Relaxed structures: Fm-3m Au(100) on I-43m Ca4Al6O13(100)

9 cells of Au(100) on 1 of Ca4Al6O13(100), with [01-1] along [001]; the film is strained by +0.7% and +0.7% in the plane and −1.2% along its normal. The learned potential PET-MAD placed the film on the substrate, for up to three pairs of terminations. DFT then relaxed up to 6 Å on each side of the interface, with the rest of the substrate held and the rest of the film rigid, and the same atoms of each slab alone.

The strained slab of Fm-3m Au(100) alone (Au54), relaxed in r2SCAN+rVV10:
54
Lattice="8.7841 0 0 0 8.7841 0 0 0 24" pbc="T T F"
Au 1.153 2.091 7.042
Au 4.081 2.091 7.042
Au 7.01 2.091 7.042
Au 1.153 5.019 7.042
Au 4.081 5.019 7.042
Au 7.01 5.019 7.042
Au 1.154 7.947 7.042
Au 4.081 7.947 7.042
Au 7.01 7.947 7.042
Au 2.616 0.627 9
Au 5.545 0.627 9
Au 8.473 0.627 9
Au 2.616 3.555 9
Au 5.545 3.555 9
Au 8.473 3.555 9.001
Au 2.617 6.483 9
Au 5.545 6.483 9
Au 8.473 6.483 9.001
Au 1.151 2.091 11.006
Au 4.079 2.091 11.006
Au 7.007 2.091 11.006
Au 1.151 5.019 11.006
Au 4.079 5.019 11.006
Au 7.007 5.019 11.006
Au 1.151 7.947 11.006
Au 4.079 7.947 11.006
Au 7.007 7.947 11.006
Au 2.613 0.626 13.014
Au 5.541 0.626 13.014
Au 8.469 0.626 13.014
Au 2.613 3.554 13.014
Au 5.541 3.554 13.014
Au 8.469 3.554 13.014
Au 2.613 6.482 13.014
Au 5.541 6.482 13.014
Au 8.469 6.482 13.014
Au 1.146 2.082 15.053
Au 4.074 2.082 15.053
Au 7.002 2.082 15.053
Au 1.146 5.01 15.053
Au 4.074 5.01 15.053
Au 7.002 5.01 15.053
Au 1.146 7.938 15.053
Au 4.074 7.938 15.053
Au 7.002 7.938 15.053
Au 2.611 0.619 17.061
Au 5.539 0.619 17.061
Au 8.467 0.619 17.061
Au 2.611 3.547 17.061
Au 5.539 3.547 17.061
Au 8.467 3.547 17.061
Au 2.611 6.475 17.061
Au 5.539 6.475 17.061
Au 8.467 6.475 17.061
